Relaxed structures from a DFT study of Ni(CH3N(CH3)CH2CHN(CH3)CH3) adsorbed on Ni(111)

They can include metastable forms and reference structures, such as a clean host or a free molecule. Learned potentials proposed many of the starting structures, and made any amorphous part.

A slab (C6H15N2Ni65, net moment 39.1 μB), relaxed in rev-vdW-DF2 with the first 32 atoms held:
88
Lattice="9.8909 0 0 -4.9455 8.5658 0 0 0 25" pbc="T T F"
Ni 0 0 6
Ni 2.473 0 6
Ni 4.946 0 6
Ni 7.418 0 6
Ni -1.236 2.141 6
Ni 1.236 2.141 6
Ni 3.709 2.141 6
Ni 6.182 2.141 6
Ni -2.473 4.283 6
Ni 0 4.283 6
Ni 2.473 4.283 6
Ni 4.946 4.283 6
Ni -3.709 6.424 6
Ni -1.236 6.424 6
Ni 1.236 6.424 6
Ni 3.709 6.424 6
Ni 0 1.428 8.019
Ni 2.473 1.428 8.019
Ni 4.946 1.428 8.019
Ni 7.418 1.428 8.019
Ni -1.236 3.569 8.019
Ni 1.236 3.569 8.019
Ni 3.709 3.569 8.019
Ni 6.182 3.569 8.019
Ni -2.473 5.71 8.019
Ni 0 5.71 8.019
Ni 2.473 5.71 8.019
Ni 4.946 5.71 8.019
Ni -3.709 7.852 8.019
Ni -1.236 7.852 8.019
Ni 1.236 7.852 8.019
Ni 3.709 7.852 8.019
Ni 1.242 0.711 10.036
Ni 3.714 0.713 10.019
Ni 6.186 0.713 10.021
Ni 8.654 0.71 10.04
Ni 0.004 2.853 10.032
Ni 2.479 2.853 10.027
Ni 7.425 2.854 10.019
Ni -1.234 4.994 10.024
Ni 1.245 4.994 10.026
Ni -2.467 7.134 10.029
Ni 0.006 7.122 10.007
Ni 2.476 7.137 10.034
Ni 4.949 7.137 10.027
Ni 4.951 2.873 10.06
Ni 3.73 4.986 10.071
Ni 6.168 4.985 10.068
Ni 0.002 0.004 12.039
Ni -1.226 2.14 12.032
Ni 1.235 2.14 12.03
Ni 3.698 2.136 12.019
Ni 6.212 2.15 12.014
Ni -2.447 4.282 12.005
Ni 0.006 4.283 12.034
Ni 2.455 4.283 12.014
Ni -3.703 6.441 12.016
Ni -1.231 6.423 12.024
Ni 1.235 6.421 12.029
Ni 3.707 6.445 12.017
Ni -0.001 8.528 11.991
Ni -2.471 8.562 12.041
Ni 7.41 0.005 12.062
Ni 4.948 4.296 12.298
Ni 5.013 1.416 13.832
N 4.953 4.27 14.473
H 6.729 5.397 14.533
H 6.966 3.63 14.601
H 3.079 5.247 14.647
H 3.303 3.013 14.651
H 4.499 6.326 14.681
C 4.392 2.955 14.805
C 6.336 4.46 14.953
C 4.106 5.356 15.023
H 2.65 0.805 15.378
H -1.53 7.769 15.382
N 4.744 0.807 15.692
H 0.835 7.555 15.833
C 3.419 0.19 15.865
H 6.779 0.441 16.095
C 4.762 2.249 16.113
H 6.37 4.523 16.059
H 4.107 5.322 16.132
C 0.855 8.552 16.296
H 5.783 2.49 16.434
H 3.182 0.084 16.943
H 4.081 2.419 16.975
H 0.706 8.455 17.389

A slab (C6H15N2Ni65, net moment 39.2 μB), relaxed in rev-vdW-DF2 with the first 32 atoms held:
88
Lattice="9.8909 0 0 -4.9455 8.5658 0 0 0 25" pbc="T T F"
Ni 0 0 6
Ni 2.473 0 6
Ni 4.946 0 6
Ni 7.418 0 6
Ni -1.236 2.141 6
Ni 1.236 2.141 6
Ni 3.709 2.141 6
Ni 6.182 2.141 6
Ni -2.473 4.283 6
Ni 0 4.283 6
Ni 2.473 4.283 6
Ni 4.946 4.283 6
Ni -3.709 6.424 6
Ni -1.236 6.424 6
Ni 1.236 6.424 6
Ni 3.709 6.424 6
Ni 0 1.428 8.019
Ni 2.473 1.428 8.019
Ni 4.946 1.428 8.019
Ni 7.418 1.428 8.019
Ni -1.236 3.569 8.019
Ni 1.236 3.569 8.019
Ni 3.709 3.569 8.019
Ni 6.182 3.569 8.019
Ni -2.473 5.71 8.019
Ni 0 5.71 8.019
Ni 2.473 5.71 8.019
Ni 4.946 5.71 8.019
Ni -3.709 7.852 8.019
Ni -1.236 7.852 8.019
Ni 1.236 7.852 8.019
Ni 3.709 7.852 8.019
Ni 1.243 0.711 10.028
Ni 3.715 0.717 10.04
Ni 6.187 0.708 10.018
Ni 2.479 2.853 10.034
Ni 4.952 2.853 10.02
Ni -1.233 4.992 10.027
Ni 1.239 4.99 10.026
Ni 3.701 5 10.008
Ni 6.187 4.994 10.019
Ni -2.469 7.135 10.037
Ni 0.005 7.135 10.032
Ni 2.478 7.137 10.024
Ni 4.948 7.135 10.03
Ni 8.662 0.731 10.068
Ni -0.011 2.842 10.07
Ni 7.44 2.842 10.061
Ni 1.263 2.132 12.017
Ni 6.182 2.109 12.011
Ni -2.464 4.297 12.022
Ni 0.017 4.297 12.014
Ni 2.48 4.285 12.028
Ni 4.922 4.302 11.992
Ni -3.704 6.425 12.041
Ni -1.229 6.426 12.031
Ni 1.242 6.42 12.036
Ni 3.713 6.42 12.025
Ni 2.47 8.545 12.004
Ni -4.924 8.551 12.018
Ni -2.461 8.563 12.04
Ni 0.004 8.557 12.031
Ni 3.726 2.146 12.06
Ni -1.217 2.135 12.303
Ni 6.16 3.51 13.828
H 8.785 0.04 14.528
N -1.23 2.14 14.481
H 7.125 0.688 14.602
H 0.789 1.535 14.674
H 0.536 3.301 14.654
H -1.516 4.191 14.697
C 7.788 3.268 14.824
C 8.157 0.836 14.954
C 0.134 2.348 15.025
H -3.152 5.831 15.447
H 4.967 5.936 15.416
N 5.724 3.99 15.692
H 3.628 3.957 15.786
C 5.819 5.444 15.905
H 4.412 2.375 16.019
H 8.197 0.769 16.06
H 0.11 2.354 16.134
C 6.969 3.265 16.118
C 4.481 3.446 16.253
H 6.677 2.25 16.416
H 7.434 3.761 16.998
H 5.819 5.674 16.989
H 4.444 3.592 17.351

A slab (C6H15N2Ni65, net moment 39.7 μB), relaxed in rev-vdW-DF2 with the first 32 atoms held:
88
Lattice="9.8909 0 0 -4.9455 8.5658 0 0 0 25" pbc="T T F"
Ni 0 0 6
Ni 2.473 0 6
Ni 4.946 0 6
Ni 7.418 0 6
Ni -1.236 2.141 6
Ni 1.236 2.141 6
Ni 3.709 2.141 6
Ni 6.182 2.141 6
Ni -2.473 4.283 6
Ni 0 4.283 6
Ni 2.473 4.283 6
Ni 4.946 4.283 6
Ni -3.709 6.424 6
Ni -1.236 6.424 6
Ni 1.236 6.424 6
Ni 3.709 6.424 6
Ni 0 1.428 8.019
Ni 2.473 1.428 8.019
Ni 4.946 1.428 8.019
Ni 7.418 1.428 8.019
Ni -1.236 3.569 8.019
Ni 1.236 3.569 8.019
Ni 3.709 3.569 8.019
Ni 6.182 3.569 8.019
Ni -2.473 5.71 8.019
Ni 0 5.71 8.019
Ni 2.473 5.71 8.019
Ni 4.946 5.71 8.019
Ni -3.709 7.852 8.019
Ni -1.236 7.852 8.019
Ni 1.236 7.852 8.019
Ni 3.709 7.852 8.019
Ni 1.221 0.703 10.047
Ni 3.712 0.708 10.027
Ni 6.189 0.717 10.023
Ni 8.68 0.698 10.048
Ni 2.48 2.846 10.027
Ni 0.007 2.854 10.017
Ni 4.953 2.854 10.017
Ni 7.42 2.852 10.027
Ni -1.236 4.992 10.032
Ni 1.242 4.994 10.027
Ni 3.719 4.994 10.02
Ni 0.002 7.142 10.029
Ni 2.479 7.136 10.013
Ni 6.191 5.017 10.07
Ni -2.483 7.13 10.051
Ni 4.962 7.143 10.078
Ni 2.498 0.026 11.992
Ni 4.953 0 12.044
Ni 3.724 2.143 12.03
Ni -1.19 2.17 12.005
Ni 1.246 2.159 12.012
Ni -2.458 4.267 12.047
Ni 0.014 4.288 12.03
Ni 2.475 4.272 12.027
Ni 4.944 4.257 12.005
Ni -1.216 6.419 12.011
Ni 1.232 6.412 12.024
Ni 3.674 6.4 11.994
Ni 2.459 8.523 12
Ni 6.185 2.142 12.057
Ni 6.183 6.415 12.207
Ni 4.929 8.548 12.269
Ni 7.561 1.361 13.792
H 1.6 0.168 14.044
C -4.312 8.189 14.095
N -3.868 6.76 14.23
H 4.11 5.85 14.303
H -1.835 7.303 14.502
H 5.468 4.81 14.775
C 5.064 5.83 14.849
H 2.707 7.193 14.806
H -2.228 5.61 14.906
C -2.587 6.648 14.967
C -0.044 0.299 15.301
H 0.382 1.313 15.326
N 8.362 0.531 15.403
C 2.643 7.864 15.669
H 1.586 8.132 15.807
H 4.901 6.079 15.915
H -2.726 6.932 16.029
H -4.684 8.355 16.243
H -1.227 2.422 16.311
C 8.144 1.478 16.523
H 7.068 1.675 16.626
H 3.013 7.361 16.584
H 8.525 1.059 17.475

A slab (C6H15N2Ni65, net moment 39.3 μB), relaxed in rev-vdW-DF2 with the first 32 atoms held:
88
Lattice="9.8909 0 0 -4.9455 8.5658 0 0 0 25" pbc="T T F"
Ni 0 0 6
Ni 2.473 0 6
Ni 4.946 0 6
Ni 7.418 0 6
Ni -1.236 2.141 6
Ni 1.236 2.141 6
Ni 3.709 2.141 6
Ni 6.182 2.141 6
Ni -2.473 4.283 6
Ni 0 4.283 6
Ni 2.473 4.283 6
Ni 4.946 4.283 6
Ni -3.709 6.424 6
Ni -1.236 6.424 6
Ni 1.236 6.424 6
Ni 3.709 6.424 6
Ni 0 1.428 8.019
Ni 2.473 1.428 8.019
Ni 4.946 1.428 8.019
Ni 7.418 1.428 8.019
Ni -1.236 3.569 8.019
Ni 1.236 3.569 8.019
Ni 3.709 3.569 8.019
Ni 6.182 3.569 8.019
Ni -2.473 5.71 8.019
Ni 0 5.71 8.019
Ni 2.473 5.71 8.019
Ni 4.946 5.71 8.019
Ni -3.709 7.852 8.019
Ni -1.236 7.852 8.019
Ni 1.236 7.852 8.019
Ni 3.709 7.852 8.019
Ni 1.24 0.711 10.035
Ni 3.716 0.71 10.037
Ni 6.183 0.714 10.031
Ni 8.657 0.711 10.029
Ni 0.006 2.854 10.03
Ni 2.479 2.852 10.031
Ni 4.948 2.854 10.027
Ni 7.42 2.854 10.03
Ni -1.235 4.993 10.042
Ni 1.24 4.994 10.032
Ni 3.716 4.992 10.03
Ni 6.188 4.993 10.038
Ni -2.466 7.135 10.036
Ni 0.004 7.139 10.041
Ni 2.476 7.132 10.025
Ni 4.951 7.136 10.033
Ni 0 0 12.035
Ni 1.248 2.14 12.031
Ni 3.714 2.138 12.029
Ni 6.187 2.139 12.047
Ni -1.207 2.16 12.029
Ni 0.013 4.286 12.036
Ni 2.477 4.28 12.031
Ni 4.949 4.279 12.034
Ni -3.704 6.426 12.034
Ni -1.234 6.423 12.043
Ni 1.241 6.416 12.035
Ni 3.714 6.42 12.022
Ni 2.464 8.537 12.028
Ni -2.471 8.561 12.038
Ni -2.467 4.276 12.053
Ni 0.005 8.564 12.055
Ni 7.464 1.46 13.883
H 4.831 4.02 14.199
H 4.104 1.572 14.452
H 4.423 7.462 14.779
H 0.536 1.04 14.969
H 2.713 7.256 15.22
C 5.01 3.981 15.309
N 8.416 0.648 15.452
C 4.356 1.669 15.536
C 6.745 2.305 15.543
H 5.793 4.712 15.549
C 3.65 7.755 15.505
H 7.377 3.205 15.598
C -0.201 1.333 15.731
H -0.333 2.421 15.673
N 5.406 2.655 15.725
H 4.066 4.261 15.799
H 4.66 0.679 15.897
H 3.452 1.988 16.076
C 7.308 1.134 16.325
H 6.573 0.325 16.42
H 3.954 7.438 16.523
H 0.168 1.058 16.739
H 7.669 1.385 17.347

A slab (C6H15N2Ni65, net moment 39.7 μB), relaxed in rev-vdW-DF2 with the first 32 atoms held:
88
Lattice="9.8909 0 0 -4.9455 8.5658 0 0 0 25" pbc="T T F"
Ni 0 0 6
Ni 2.473 0 6
Ni 4.946 0 6
Ni 7.418 0 6
Ni -1.236 2.141 6
Ni 1.236 2.141 6
Ni 3.709 2.141 6
Ni 6.182 2.141 6
Ni -2.473 4.283 6
Ni 0 4.283 6
Ni 2.473 4.283 6
Ni 4.946 4.283 6
Ni -3.709 6.424 6
Ni -1.236 6.424 6
Ni 1.236 6.424 6
Ni 3.709 6.424 6
Ni 0 1.428 8.019
Ni 2.473 1.428 8.019
Ni 4.946 1.428 8.019
Ni 7.418 1.428 8.019
Ni -1.236 3.569 8.019
Ni 1.236 3.569 8.019
Ni 3.709 3.569 8.019
Ni 6.182 3.569 8.019
Ni -2.473 5.71 8.019
Ni 0 5.71 8.019
Ni 2.473 5.71 8.019
Ni 4.946 5.71 8.019
Ni -3.709 7.852 8.019
Ni -1.236 7.852 8.019
Ni 1.236 7.852 8.019
Ni 3.709 7.852 8.019
Ni 3.711 0.718 10.029
Ni 6.188 0.712 10.014
Ni -0.016 2.845 10.047
Ni 2.475 2.85 10.027
Ni 7.444 2.84 10.048
Ni 4.953 2.858 10.024
Ni -1.229 4.996 10.017
Ni 1.244 4.987 10.027
Ni 3.717 4.996 10.017
Ni 6.184 4.994 10.027
Ni -2.472 7.133 10.032
Ni 0.006 7.136 10.027
Ni 2.482 7.136 10.02
Ni 1.226 0.706 10.051
Ni 8.67 0.719 10.078
Ni 4.954 7.158 10.07
Ni 3.717 2.141 12.045
Ni 6.169 2.098 12.001
Ni 1.261 2.167 11.993
Ni -2.426 4.313 12.004
Ni 0.01 4.301 12.012
Ni 2.488 4.285 12.03
Ni -3.695 6.409 12.047
Ni -1.222 6.43 12.03
Ni 1.239 6.414 12.027
Ni 3.708 6.399 12.005
Ni 2.437 8.542 11.994
Ni -2.452 8.56 12.011
Ni -0.005 8.553 12.025
Ni 4.949 4.283 12.057
Ni 4.946 8.556 12.206
Ni 8.639 2.125 12.267
Ni 6.329 3.504 13.792
H 0.378 2.307 14.037
C -0.594 1.769 14.09
N -0.16 0.337 14.229
H 2.865 8.011 14.302
H 1.877 0.866 14.503
H 6.422 0.788 14.84
H 4.214 6.958 14.774
C 3.82 7.982 14.848
H -3.474 7.743 14.909
C 1.12 0.218 14.968
C -1.262 2.456 15.295
H -0.831 3.468 15.31
N 7.145 2.696 15.405
C 6.369 1.47 15.695
H 5.315 1.744 15.84
H 3.658 8.232 15.914
H 0.981 0.504 16.03
H -0.953 1.951 16.239
H -2.431 4.6 16.282
C 6.94 3.66 16.513
H 6.746 0.976 16.612
H 5.867 3.86 16.625
H 7.331 3.254 17.467
